Relaxed structures from a DFT study of an adlayer of CHC on Si/Ti-terminated C54-TiSi2(131) (axes a < b < c)

They can include metastable forms and reference structures, such as a clean host or a free molecule. Learned potentials proposed many of the starting structures, and made any amorphous part.

A slab (C14H7Si48Ti24), relaxed in rev-vdW-DF2 with the first 36 atoms held:
93
Lattice="11.2998 0 0 -0.3276 9.7828 0 0 0 25" pbc="T T F"
Ti 2.534 0.134 6.02
Si -0.004 1.211 6
Si 8.731 2.317 6.04
Ti 6.192 3.394 6.02
Si 3.653 4.472 6
Si 1.088 5.578 6.04
Ti 9.849 6.655 6.02
Si 7.311 7.733 6
Si 4.746 8.839 6.04
Si 6.667 0.95 6.575
Si 4.103 2.057 6.615
Ti 1.564 3.134 6.596
Si 10.325 4.211 6.575
Si 7.76 5.317 6.615
Ti 5.221 6.395 6.596
Si 2.682 7.472 6.575
Si 0.117 8.578 6.615
Ti 8.879 9.656 6.596
Si 4.083 0.167 8.302
Si 1.518 1.274 8.342
Ti 10.279 2.351 8.322
Si 7.74 3.428 8.302
Si 5.175 4.535 8.342
Ti 2.636 5.612 8.322
Si 0.098 6.689 8.302
Si 8.832 7.796 8.342
Ti 6.294 8.873 8.322
Si 8.189 1.013 8.918
Ti 5.651 2.09 8.898
Si 3.112 3.168 8.878
Si 0.547 4.274 8.918
Ti 9.308 5.351 8.898
Si 6.769 6.428 8.878
Si 4.204 7.535 8.918
Ti 1.666 8.612 8.898
Si 10.427 9.69 8.878
Si 5.62 0.206 10.606
Si 0.51 2.373 10.57
Si 9.27 3.452 10.583
Ti 6.72 4.551 10.596
Si 4.152 5.653 10.627
Si 1.634 6.751 10.594
Ti 10.358 7.821 10.585
Si 7.825 8.896 10.552
Ti 3.044 1.374 10.778
Si 7.21 2.122 11.189
Si 4.632 3.29 11.25
Ti 2.068 4.306 11.182
Si 10.877 5.412 11.15
Si 3.212 8.669 11.16
Ti 9.757 1.02 11.28
Si 8.225 6.542 11.286
Ti 5.737 7.541 11.335
Si 0.588 9.766 11.295
Si 8.323 4.521 12.701
Si 0.636 7.734 12.756
Ti 7.178 0.287 12.947
Si 4.633 1.307 12.901
Ti 10.767 3.605 12.914
Si 5.372 5.528 12.924
Ti 3.112 6.872 12.944
Si 9.264 8.892 12.852
Si 1.961 2.545 13.032
Si 1.166 5.441 13.437
Si 7.282 7.591 13.434
Si 0.029 1.145 13.46
Si 8.816 2.249 13.457
Si 4.837 8.79 13.47
Ti 2.141 9.648 13.503
Ti 6.36 3.275 13.566
Ti 9.889 6.534 13.585
C 3.155 3.18 14.329
C 7.048 4.982 14.258
C 10.628 8.292 14.25
C 4.313 2.425 14.408
Si 3.417 5.013 14.586
C 7.713 1.607 14.714
C -0.05 4.965 14.674
C 7.64 6.235 14.662
C 3.641 8.326 14.689
C -0.05 9.546 14.673
C 10.126 4.329 14.902
C 6.833 0.696 15.039
C 2.389 8.112 15.014
H 5.056 2.659 15.219
H 9.465 4.131 15.742
H 7.775 6.44 15.735
H 0.148 9.707 15.743
H 1.851 7.621 15.824
H 6.273 0.442 15.94
C 3.928 5.317 16.312
C 4.278 5.574 17.451
H 4.586 5.792 18.454

A slab (C14H7Si48Ti24), relaxed in rev-vdW-DF2 with the first 36 atoms held:
93
Lattice="11.2998 0 0 -0.3276 9.7828 0 0 0 25" pbc="T T F"
Ti 2.534 0.134 6.02
Si -0.004 1.211 6
Si 8.731 2.317 6.04
Ti 6.192 3.394 6.02
Si 3.653 4.472 6
Si 1.088 5.578 6.04
Ti 9.849 6.655 6.02
Si 7.311 7.733 6
Si 4.746 8.839 6.04
Si 6.667 0.95 6.575
Si 4.103 2.057 6.615
Ti 1.564 3.134 6.596
Si 10.325 4.211 6.575
Si 7.76 5.317 6.615
Ti 5.221 6.395 6.596
Si 2.682 7.472 6.575
Si 0.117 8.578 6.615
Ti 8.879 9.656 6.596
Si 4.083 0.167 8.302
Si 1.518 1.274 8.342
Ti 10.279 2.351 8.322
Si 7.74 3.428 8.302
Si 5.175 4.535 8.342
Ti 2.636 5.612 8.322
Si 0.098 6.689 8.302
Si 8.832 7.796 8.342
Ti 6.294 8.873 8.322
Si 8.189 1.013 8.918
Ti 5.651 2.09 8.898
Si 3.112 3.168 8.878
Si 0.547 4.274 8.918
Ti 9.308 5.351 8.898
Si 6.769 6.428 8.878
Si 4.204 7.535 8.918
Ti 1.666 8.612 8.898
Si 10.427 9.69 8.878
Si 0.497 2.363 10.539
Si 5.601 0.226 10.641
Si 9.273 3.451 10.569
Ti 6.714 4.546 10.602
Si 4.161 5.64 10.617
Si 1.641 6.74 10.596
Ti 10.361 7.82 10.575
Si 7.812 8.902 10.558
Ti 3.056 1.358 10.716
Si 7.216 2.119 11.189
Ti 2.065 4.289 11.186
Si 10.877 5.415 11.165
Si 3.221 8.669 11.185
Ti 9.75 1.018 11.267
Si 4.601 3.299 11.319
Si 8.223 6.548 11.281
Ti 5.735 7.558 11.334
Si 0.6 9.757 11.28
Si 8.331 4.507 12.658
Si 5.582 5.572 12.841
Si 0.64 7.695 12.754
Si 9.246 8.9 12.833
Si 1.887 2.419 12.903
Ti 10.773 3.581 12.892
Ti 3.148 6.799 12.945
Ti 7.142 0.346 13.008
Si 4.649 1.415 12.984
Si 11.254 1.1 13.438
Si 1.196 5.422 13.445
Si 4.777 8.802 13.436
Si 8.829 2.256 13.475
Si 7.283 7.652 13.48
Ti 2.167 9.676 13.537
Ti 9.849 6.52 13.577
Ti 6.38 3.416 13.871
C 7.322 5.133 14.245
C 10.6 8.257 14.241
C 3.213 1.696 14.266
Si 3.832 4.624 14.305
C 2.826 3.03 14.563
C -0.06 9.5 14.644
C 7.701 1.701 14.75
C -0.03 4.934 14.652
C 7.787 6.388 14.748
C 3.636 8.216 14.666
C 10.157 4.29 14.895
C 6.724 0.865 15.042
C 2.384 7.976 14.965
H 1.98 3.163 15.264
H 9.505 4.095 15.743
C 4.987 4.239 15.655
H 0.199 9.653 15.701
H 7.807 6.588 15.83
H 1.81 7.528 15.774
H 6.097 0.697 15.919
C 5.961 3.712 16.226
H 6.634 3.428 17.017

A slab (C14H7Si48Ti24), relaxed in rev-vdW-DF2 with the first 36 atoms held:
93
Lattice="11.2998 0 0 -0.3276 9.7828 0 0 0 25" pbc="T T F"
Ti 2.534 0.134 6.02
Si -0.004 1.211 6
Si 8.731 2.317 6.04
Ti 6.192 3.394 6.02
Si 3.653 4.472 6
Si 1.088 5.578 6.04
Ti 9.849 6.655 6.02
Si 7.311 7.733 6
Si 4.746 8.839 6.04
Si 6.667 0.95 6.575
Si 4.103 2.057 6.615
Ti 1.564 3.134 6.596
Si 10.325 4.211 6.575
Si 7.76 5.317 6.615
Ti 5.221 6.395 6.596
Si 2.682 7.472 6.575
Si 0.117 8.578 6.615
Ti 8.879 9.656 6.596
Si 4.083 0.167 8.302
Si 1.518 1.274 8.342
Ti 10.279 2.351 8.322
Si 7.74 3.428 8.302
Si 5.175 4.535 8.342
Ti 2.636 5.612 8.322
Si 0.098 6.689 8.302
Si 8.832 7.796 8.342
Ti 6.294 8.873 8.322
Si 8.189 1.013 8.918
Ti 5.651 2.09 8.898
Si 3.112 3.168 8.878
Si 0.547 4.274 8.918
Ti 9.308 5.351 8.898
Si 6.769 6.428 8.878
Si 4.204 7.535 8.918
Ti 1.666 8.612 8.898
Si 10.427 9.69 8.878
Si 5.612 0.216 10.606
Si 0.494 2.367 10.58
Si 9.269 3.472 10.607
Ti 6.711 4.54 10.607
Si 4.161 5.654 10.593
Si 1.612 6.759 10.633
Ti 10.365 7.823 10.627
Si 7.812 8.894 10.568
Ti 3.047 1.368 10.696
Si 7.218 2.117 11.19
Si 4.589 3.3 11.198
Ti 2.059 4.295 11.162
Si 10.885 5.412 11.178
Si 3.209 8.683 11.175
Ti 9.741 1.005 11.264
Si 8.231 6.522 11.287
Ti 5.741 7.566 11.303
Si 0.625 9.747 11.296
Si 8.342 4.493 12.745
Si 4.632 1.38 12.838
Si 5.632 5.625 12.822
Si 1.912 2.478 12.933
Ti 10.787 3.608 12.904
Ti 3.227 6.764 12.888
Si 0.775 7.686 12.946
Si 9.219 8.911 12.866
Ti 7.086 0.322 12.978
Si 11.225 1.176 13.408
Si 8.835 2.216 13.479
Si 7.262 7.645 13.493
Si 4.803 8.748 13.527
Ti 2.183 9.78 13.526
Ti 6.271 3.277 13.645
Si 1.646 5.013 13.584
Ti 9.859 6.508 13.6
C 10.577 8.305 14.206
C 3.274 1.906 14.285
C 4.345 2.896 14.298
C 7.063 5.037 14.26
Si 4.064 4.746 14.477
C 0.122 5.004 14.513
C 3.436 8.247 14.511
C 2.14 7.813 14.564
C -0.053 9.554 14.563
C 7.633 1.714 14.694
C 7.588 6.296 14.722
C 6.503 1.119 14.98
C 10.198 4.873 14.978
H 2.995 1.442 15.266
H 1.578 7.445 15.43
H 0.315 9.678 15.595
H 5.863 0.964 15.844
H 9.736 4.404 15.848
H 7.787 6.455 15.791
C 4.387 5.305 16.183
C 4.497 5.744 17.315
H 4.606 6.123 18.311

A slab (C16H8Si48Ti24), relaxed in rev-vdW-DF2 with the first 36 atoms held:
96
Lattice="11.2998 0 0 -0.3276 9.7828 0 0 0 25" pbc="T T F"
Ti 2.534 0.134 6.02
Si -0.004 1.211 6
Si 8.731 2.317 6.04
Ti 6.192 3.394 6.02
Si 3.653 4.472 6
Si 1.088 5.578 6.04
Ti 9.849 6.655 6.02
Si 7.311 7.733 6
Si 4.746 8.839 6.04
Si 6.667 0.95 6.575
Si 4.103 2.057 6.615
Ti 1.564 3.134 6.596
Si 10.325 4.211 6.575
Si 7.76 5.317 6.615
Ti 5.221 6.395 6.596
Si 2.682 7.472 6.575
Si 0.117 8.578 6.615
Ti 8.879 9.656 6.596
Si 4.083 0.167 8.302
Si 1.518 1.274 8.342
Ti 10.279 2.351 8.322
Si 7.74 3.428 8.302
Si 5.175 4.535 8.342
Ti 2.636 5.612 8.322
Si 0.098 6.689 8.302
Si 8.832 7.796 8.342
Ti 6.294 8.873 8.322
Si 8.189 1.013 8.918
Ti 5.651 2.09 8.898
Si 3.112 3.168 8.878
Si 0.547 4.274 8.918
Ti 9.308 5.351 8.898
Si 6.769 6.428 8.878
Si 4.204 7.535 8.918
Ti 1.666 8.612 8.898
Si 10.427 9.69 8.878
Si 4.141 5.659 10.495
Si 5.608 0.186 10.591
Si 0.506 2.387 10.565
Si 9.276 3.497 10.637
Si 1.631 6.744 10.601
Ti 10.351 7.814 10.607
Si 7.823 8.889 10.567
Ti 3.024 1.343 10.68
Ti 6.726 4.565 10.686
Si 7.239 2.107 11.109
Ti 2.081 4.311 11.191
Si 10.879 5.404 11.201
Si 3.21 8.659 11.182
Ti 9.745 1.048 11.29
Si 4.578 3.265 11.283
Si 8.253 6.508 11.341
Si 0.581 9.768 11.306
Ti 5.742 7.527 11.357
Si 5.199 5.386 12.684
Si 0.662 7.727 12.74
Si 4.581 1.265 12.824
Ti 7.141 0.324 12.865
Si 9.259 8.933 12.86
Si 1.971 2.532 12.97
Ti 10.763 3.628 12.991
Si 8.187 4.607 13.022
Ti 3.132 6.833 12.966
Ti 6.206 3.03 13.43
Si 0.036 1.166 13.456
Si 8.818 2.233 13.459
Si 1.234 5.436 13.501
Si 7.293 7.674 13.49
Si 4.833 8.747 13.469
Ti 2.172 9.724 13.574
Ti 9.911 6.643 13.747
C 3.359 1.797 14.236
C 10.762 8.386 14.222
C 5.666 4.746 14.488
C 7.635 1.654 14.645
C 7.037 4.731 14.639
C 3.043 3.085 14.744
C -0.003 4.995 14.723
C 3.631 8.217 14.663
C 0.026 9.63 14.71
C 6.376 1.313 14.842
Si 3.833 4.838 14.864
C 10.281 4.213 15.01
C 2.378 8.086 15.02
C 7.991 7.249 15.106
H 2.168 3.095 15.429
H 7.534 4.732 15.615
H 5.763 0.938 15.66
H 0.455 0.016 15.792
H 1.829 7.607 15.829
H 9.674 4.032 15.896
C 8.963 7.022 15.866
C 3.485 5.336 16.595
H 9.464 6.988 16.82
C 3.241 5.749 17.715
H 3.039 6.098 18.708

A slab (C16H8Si48Ti24), relaxed in rev-vdW-DF2 with the first 36 atoms held:
96
Lattice="11.2998 0 0 -0.3276 9.7828 0 0 0 25" pbc="T T F"
Ti 2.534 0.134 6.02
Si -0.004 1.211 6
Si 8.731 2.317 6.04
Ti 6.192 3.394 6.02
Si 3.653 4.472 6
Si 1.088 5.578 6.04
Ti 9.849 6.655 6.02
Si 7.311 7.733 6
Si 4.746 8.839 6.04
Si 6.667 0.95 6.575
Si 4.103 2.057 6.615
Ti 1.564 3.134 6.596
Si 10.325 4.211 6.575
Si 7.76 5.317 6.615
Ti 5.221 6.395 6.596
Si 2.682 7.472 6.575
Si 0.117 8.578 6.615
Ti 8.879 9.656 6.596
Si 4.083 0.167 8.302
Si 1.518 1.274 8.342
Ti 10.279 2.351 8.322
Si 7.74 3.428 8.302
Si 5.175 4.535 8.342
Ti 2.636 5.612 8.322
Si 0.098 6.689 8.302
Si 8.832 7.796 8.342
Ti 6.294 8.873 8.322
Si 8.189 1.013 8.918
Ti 5.651 2.09 8.898
Si 3.112 3.168 8.878
Si 0.547 4.274 8.918
Ti 9.308 5.351 8.898
Si 6.769 6.428 8.878
Si 4.204 7.535 8.918
Ti 1.666 8.612 8.898
Si 10.427 9.69 8.878
Si 4.135 5.659 10.51
Si 5.612 0.194 10.589
Si 0.498 2.388 10.568
Si 1.623 6.75 10.605
Ti 10.357 7.814 10.606
Si 7.829 8.889 10.559
Ti 3.028 1.345 10.679
Si 9.28 3.497 10.651
Ti 6.731 4.567 10.688
Si 7.236 2.121 11.109
Ti 2.054 4.311 11.193
Si 10.867 5.408 11.195
Si 3.208 8.666 11.174
Ti 9.74 1.038 11.294
Si 4.569 3.288 11.296
Ti 5.74 7.535 11.343
Si 0.583 9.769 11.323
Si 8.252 6.506 11.352
Si 5.248 5.424 12.701
Ti 7.159 0.343 12.848
Si 4.593 1.268 12.801
Si 0.672 7.739 12.757
Ti 10.801 3.622 12.944
Si 9.281 8.927 12.877
Si 1.97 2.517 12.953
Si 8.242 4.58 13.046
Ti 3.151 6.848 12.955
Si 0.022 1.186 13.492
Si 8.859 2.21 13.472
Ti 6.203 3.031 13.453
Si 1.34 5.377 13.479
Si 7.27 7.703 13.456
Si 4.843 8.761 13.456
Ti 2.182 9.736 13.579
Ti 9.91 6.591 13.792
C 3.378 1.823 14.217
C 10.753 8.372 14.22
C 5.735 4.801 14.483
C 7.646 1.632 14.63
C 7.101 4.719 14.646
C 0.085 4.941 14.648
C 3.104 3.103 14.748
C 3.648 8.219 14.653
C 0.028 9.615 14.716
C 6.372 1.407 14.884
Si 3.898 4.861 14.851
C 2.393 8.12 15.023
C 10.169 4.859 15.123
C 7.925 7.276 15.083
H 2.228 3.133 15.43
H 7.587 4.642 15.624
H 5.798 0.942 15.686
H 1.855 7.628 15.834
H 0.131 9.782 15.799
C 8.822 7.027 15.916
H 9.71 4.359 15.977
C 3.54 5.361 16.581
H 9.298 6.974 16.88
C 3.309 5.766 17.706
H 3.12 6.109 18.703

A slab (C16H8Si48Ti24), relaxed in rev-vdW-DF2 with the first 36 atoms held:
96
Lattice="11.2998 0 0 -0.3276 9.7828 0 0 0 25" pbc="T T F"
Ti 2.534 0.134 6.02
Si -0.004 1.211 6
Si 8.731 2.317 6.04
Ti 6.192 3.394 6.02
Si 3.653 4.472 6
Si 1.088 5.578 6.04
Ti 9.849 6.655 6.02
Si 7.311 7.733 6
Si 4.746 8.839 6.04
Si 6.667 0.95 6.575
Si 4.103 2.057 6.615
Ti 1.564 3.134 6.596
Si 10.325 4.211 6.575
Si 7.76 5.317 6.615
Ti 5.221 6.395 6.596
Si 2.682 7.472 6.575
Si 0.117 8.578 6.615
Ti 8.879 9.656 6.596
Si 4.083 0.167 8.302
Si 1.518 1.274 8.342
Ti 10.279 2.351 8.322
Si 7.74 3.428 8.302
Si 5.175 4.535 8.342
Ti 2.636 5.612 8.322
Si 0.098 6.689 8.302
Si 8.832 7.796 8.342
Ti 6.294 8.873 8.322
Si 8.189 1.013 8.918
Ti 5.651 2.09 8.898
Si 3.112 3.168 8.878
Si 0.547 4.274 8.918
Ti 9.308 5.351 8.898
Si 6.769 6.428 8.878
Si 4.204 7.535 8.918
Ti 1.666 8.612 8.898
Si 10.427 9.69 8.878
Si 5.607 0.237 10.644
Si 0.488 2.363 10.558
Si 9.277 3.424 10.556
Ti 6.702 4.573 10.609
Si 4.177 5.641 10.616
Si 1.652 6.725 10.576
Ti 10.371 7.811 10.575
Si 7.823 8.909 10.554
Ti 3.038 1.364 10.698
Si 7.201 2.124 11.18
Ti 2.076 4.28 11.179
Si 10.906 5.398 11.184
Si 8.268 6.522 11.211
Si 3.218 8.678 11.155
Ti 9.73 1.016 11.314
Si 4.617 3.276 11.339
Si 0.594 9.759 11.285
Ti 5.783 7.583 11.364
Si 8.39 4.517 12.61
Si 0.661 7.683 12.721
Si 9.261 8.84 12.815
Ti 10.771 3.553 12.934
Si 5.503 5.624 12.881
Ti 3.119 6.828 12.938
Ti 7.171 0.272 12.996
Si 1.917 2.469 12.963
Si 4.674 1.447 13.165
Si 4.672 8.819 13.337
Si 0.001 1.066 13.439
Ti 6.381 3.36 13.464
Si 1.291 5.367 13.481
Ti 2.17 9.736 13.502
Si 8.851 2.202 13.592
Ti 9.901 6.505 13.569
Si 7.33 7.535 13.595
C 7.247 4.926 14.24
C 3.124 1.677 14.35
C 10.663 8.213 14.255
Si 4.167 4.428 14.484
C 7.449 1.784 14.558
C 0.011 4.93 14.647
C 3.572 8.269 14.633
C 0.023 9.448 14.635
C 6.109 1.545 14.67
C 2.907 3.03 14.71
C 7.972 6.037 14.693
C 2.476 7.6 14.896
C 10.228 4.263 14.952
C 6.925 8.536 15.126
H 2.087 3.243 15.419
H 5.586 1.109 15.53
H 0.245 9.621 15.7
H 9.608 4.101 15.83
H 7.942 6.301 15.762
H 1.839 7.393 15.753
C 4.406 5.227 16.108
C 6.822 8.837 16.309
C 4.597 5.758 17.189
H 6.698 9.182 17.317
H 4.763 6.227 18.138

A slab (C18H9Si48Ti24), relaxed in rev-vdW-DF2 with the first 36 atoms held:
99
Lattice="11.2998 0 0 -0.3276 9.7828 0 0 0 25" pbc="T T F"
Ti 2.534 0.134 6.02
Si -0.004 1.211 6
Si 8.731 2.317 6.04
Ti 6.192 3.394 6.02
Si 3.653 4.472 6
Si 1.088 5.578 6.04
Ti 9.849 6.655 6.02
Si 7.311 7.733 6
Si 4.746 8.839 6.04
Si 6.667 0.95 6.575
Si 4.103 2.057 6.615
Ti 1.564 3.134 6.596
Si 10.325 4.211 6.575
Si 7.76 5.317 6.615
Ti 5.221 6.395 6.596
Si 2.682 7.472 6.575
Si 0.117 8.578 6.615
Ti 8.879 9.656 6.596
Si 4.083 0.167 8.302
Si 1.518 1.274 8.342
Ti 10.279 2.351 8.322
Si 7.74 3.428 8.302
Si 5.175 4.535 8.342
Ti 2.636 5.612 8.322
Si 0.098 6.689 8.302
Si 8.832 7.796 8.342
Ti 6.294 8.873 8.322
Si 8.189 1.013 8.918
Ti 5.651 2.09 8.898
Si 3.112 3.168 8.878
Si 0.547 4.274 8.918
Ti 9.308 5.351 8.898
Si 6.769 6.428 8.878
Si 4.204 7.535 8.918
Ti 1.666 8.612 8.898
Si 10.427 9.69 8.878
Si 7.855 8.875 10.543
Si 5.651 0.199 10.554
Si 9.275 3.508 10.626
Si 4.147 5.649 10.598
Si 1.62 6.748 10.598
Ti 10.362 7.821 10.607
Ti 3.032 1.338 10.674
Si 0.509 2.385 10.672
Ti 6.71 4.569 10.697
Ti 9.715 1.052 11.158
Si 7.245 2.154 11.17
Ti 2.047 4.317 11.186
Si 10.869 5.394 11.185
Si 3.233 8.664 11.152
Si 0.919 0.004 11.283
Si 4.601 3.246 11.274
Ti 5.779 7.567 11.292
Si 8.269 6.463 11.353
Si 4.634 1.115 12.689
Si 0.668 7.789 12.729
Ti 7.184 0.319 12.844
Si 5.431 5.657 12.813
Ti 3.135 6.886 12.91
Si 9.391 9.019 12.861
Si 2.151 2.554 13.014
Ti 10.842 3.588 12.968
Si 8.287 4.459 13.034
Si 7.393 7.711 13.406
Si 9.044 2.044 13.479
Si 1.37 5.401 13.485
Si 4.911 8.723 13.479
Ti 5.97 3.037 13.573
Ti 2.202 9.712 13.556
Ti 9.906 6.597 13.828
C 3.65 3.287 14.056
C 10.761 8.513 14.119
C 4.149 1.98 14.359
C 5.906 5.016 14.502
Si 0.459 1.615 14.553
C 7.689 1.652 14.579
C 7.22 4.575 14.624
C 0.097 5.008 14.632
Si 4.021 4.983 14.723
C 3.674 8.27 14.652
C 6.619 0.98 14.903
C 2.416 8.013 14.939
C 0.121 9.562 14.867
C 10.2 4.871 15.136
C 7.967 7.272 15.059
H 4.058 1.477 15.334
H 7.678 4.311 15.585
H 6.091 0.681 15.804
H 1.883 7.552 15.77
C 8.826 6.94 15.907
H 0.345 9.379 15.932
H 9.785 4.348 15.996
C 1.089 2.252 16.156
C 3.564 5.351 16.467
H 9.224 6.828 16.902
C 1.468 2.707 17.221
C 3.326 5.737 17.599
H 1.83 3.128 18.137
H 3.122 6.069 18.598

A slab (C18H9Si48Ti24), relaxed in rev-vdW-DF2 with the first 36 atoms held:
99
Lattice="11.2998 0 0 -0.3276 9.7828 0 0 0 25" pbc="T T F"
Ti 2.534 0.134 6.02
Si -0.004 1.211 6
Si 8.731 2.317 6.04
Ti 6.192 3.394 6.02
Si 3.653 4.472 6
Si 1.088 5.578 6.04
Ti 9.849 6.655 6.02
Si 7.311 7.733 6
Si 4.746 8.839 6.04
Si 6.667 0.95 6.575
Si 4.103 2.057 6.615
Ti 1.564 3.134 6.596
Si 10.325 4.211 6.575
Si 7.76 5.317 6.615
Ti 5.221 6.395 6.596
Si 2.682 7.472 6.575
Si 0.117 8.578 6.615
Ti 8.879 9.656 6.596
Si 4.083 0.167 8.302
Si 1.518 1.274 8.342
Ti 10.279 2.351 8.322
Si 7.74 3.428 8.302
Si 5.175 4.535 8.342
Ti 2.636 5.612 8.322
Si 0.098 6.689 8.302
Si 8.832 7.796 8.342
Ti 6.294 8.873 8.322
Si 8.189 1.013 8.918
Ti 5.651 2.09 8.898
Si 3.112 3.168 8.878
Si 0.547 4.274 8.918
Ti 9.308 5.351 8.898
Si 6.769 6.428 8.878
Si 4.204 7.535 8.918
Ti 1.666 8.612 8.898
Si 10.427 9.69 8.878
Si 7.859 8.873 10.549
Si 5.653 0.197 10.553
Si 9.269 3.504 10.616
Si 4.159 5.644 10.607
Si 1.629 6.734 10.583
Ti 10.364 7.82 10.599
Ti 3.028 1.337 10.665
Si 0.512 2.392 10.669
Ti 6.712 4.57 10.702
Ti 9.72 1.06 11.15
Si 7.243 2.145 11.176
Ti 2.071 4.311 11.198
Si 10.879 5.385 11.185
Si 3.238 8.662 11.16
Si 0.917 0.012 11.254
Si 4.605 3.241 11.268
Ti 5.791 7.567 11.295
Si 8.279 6.468 11.357
Si 4.621 1.105 12.678
Si 0.657 7.796 12.685
Si 5.456 5.688 12.838
Si 9.409 9.038 12.846
Ti 7.16 0.294 12.854
Ti 3.112 6.887 12.937
Si 2.14 2.537 13.018
Ti 10.806 3.584 13.027
Si 8.271 4.46 13.008
Si 7.428 7.69 13.435
Si 8.997 2.034 13.46
Si 1.231 5.488 13.476
Si 4.875 8.728 13.504
Ti 2.174 9.717 13.538
Ti 5.962 3.041 13.563
Ti 9.938 6.654 13.756
C 3.652 3.31 14.016
C 10.801 8.558 14.101
C 4.124 1.992 14.321
C 5.924 5.009 14.508
Si 0.493 1.629 14.59
C 7.664 1.637 14.583
C 7.243 4.559 14.618
Si 4.038 4.978 14.729
C -0.004 5.073 14.705
C 3.601 8.321 14.664
C 6.615 0.922 14.897
C 2.44 7.722 14.866
C 0.164 9.576 14.874
C 10.357 4.21 15.027
C 8.057 7.243 15.071
H 4.013 1.499 15.299
H 7.699 4.287 15.577
H 1.82 7.479 15.727
H 6.061 0.672 15.799
C 9.025 7.001 15.837
H 9.785 4.022 15.935
H 0.42 9.36 15.926
C 1.202 2.231 16.173
C 3.596 5.308 16.484
H 9.482 6.954 16.814
C 1.643 2.631 17.236
C 3.381 5.677 17.626
H 2.051 3.007 18.152
H 3.195 5.995 18.632

A slab (C18H9Si48Ti24), relaxed in rev-vdW-DF2 with the first 36 atoms held:
99
Lattice="11.2998 0 0 -0.3276 9.7828 0 0 0 25" pbc="T T F"
Ti 2.534 0.134 6.02
Si -0.004 1.211 6
Si 8.731 2.317 6.04
Ti 6.192 3.394 6.02
Si 3.653 4.472 6
Si 1.088 5.578 6.04
Ti 9.849 6.655 6.02
Si 7.311 7.733 6
Si 4.746 8.839 6.04
Si 6.667 0.95 6.575
Si 4.103 2.057 6.615
Ti 1.564 3.134 6.596
Si 10.325 4.211 6.575
Si 7.76 5.317 6.615
Ti 5.221 6.395 6.596
Si 2.682 7.472 6.575
Si 0.117 8.578 6.615
Ti 8.879 9.656 6.596
Si 4.083 0.167 8.302
Si 1.518 1.274 8.342
Ti 10.279 2.351 8.322
Si 7.74 3.428 8.302
Si 5.175 4.535 8.342
Ti 2.636 5.612 8.322
Si 0.098 6.689 8.302
Si 8.832 7.796 8.342
Ti 6.294 8.873 8.322
Si 8.189 1.013 8.918
Ti 5.651 2.09 8.898
Si 3.112 3.168 8.878
Si 0.547 4.274 8.918
Ti 9.308 5.351 8.898
Si 6.769 6.428 8.878
Si 4.204 7.535 8.918
Ti 1.666 8.612 8.898
Si 10.427 9.69 8.878
Si 4.127 5.657 10.5
Si 5.606 0.188 10.596
Si 0.487 2.393 10.573
Si 1.617 6.74 10.605
Ti 10.357 7.835 10.631
Si 7.826 8.875 10.562
Ti 3.039 1.327 10.681
Si 9.249 3.528 10.656
Ti 6.724 4.568 10.702
Ti 9.693 1.074 11.143
Si 7.243 2.126 11.112
Ti 2.055 4.305 11.238
Si 10.854 5.389 11.154
Si 3.216 8.65 11.195
Si 0.897 0.018 11.26
Si 4.574 3.26 11.276
Si 8.284 6.475 11.395
Ti 5.752 7.524 11.364
Si 5.2 5.367 12.67
Ti 7.155 0.336 12.847
Si 4.593 1.292 12.835
Si 0.672 7.827 12.753
Si 9.396 9.055 12.844
Si 1.807 2.295 12.87
Ti 10.868 3.525 12.94
Ti 3.144 6.801 12.987
Si 8.294 4.7 13.271
Si 9.078 1.958 13.492
Ti 6.266 3.067 13.455
Si 1.229 5.445 13.533
Si 7.383 7.732 13.462
Si 4.845 8.75 13.503
Ti 9.946 6.706 13.719
Ti 2.147 9.71 13.717
C 10.795 8.649 14.119
C 3.341 1.918 14.17
C 11.096 5.013 14.444
C 5.631 4.785 14.508
C 7.697 1.674 14.551
C 9.772 4.67 14.606
C 3.594 8.236 14.638
Si 0.095 1.645 14.725
C 6.971 4.823 14.739
C 3.111 3.12 14.811
C 6.418 1.479 14.85
Si 3.834 4.864 14.926
C 2.328 7.995 14.966
C 0.01 9.644 15.018
C 8.049 7.408 15.123
H 2.161 3.174 15.38
H 9.37 4.275 15.55
H 5.888 1.002 15.677
H 7.412 4.921 15.737
H 1.849 7.463 15.79
C 9.025 7.307 15.893
H 0.263 9.375 16.056
C 0.318 2.429 16.37
C 3.498 5.379 16.654
H 9.61 7.361 16.796
C 0.355 2.983 17.456
C 3.281 5.812 17.772
H 0.415 3.474 18.406
H 3.108 6.183 18.762
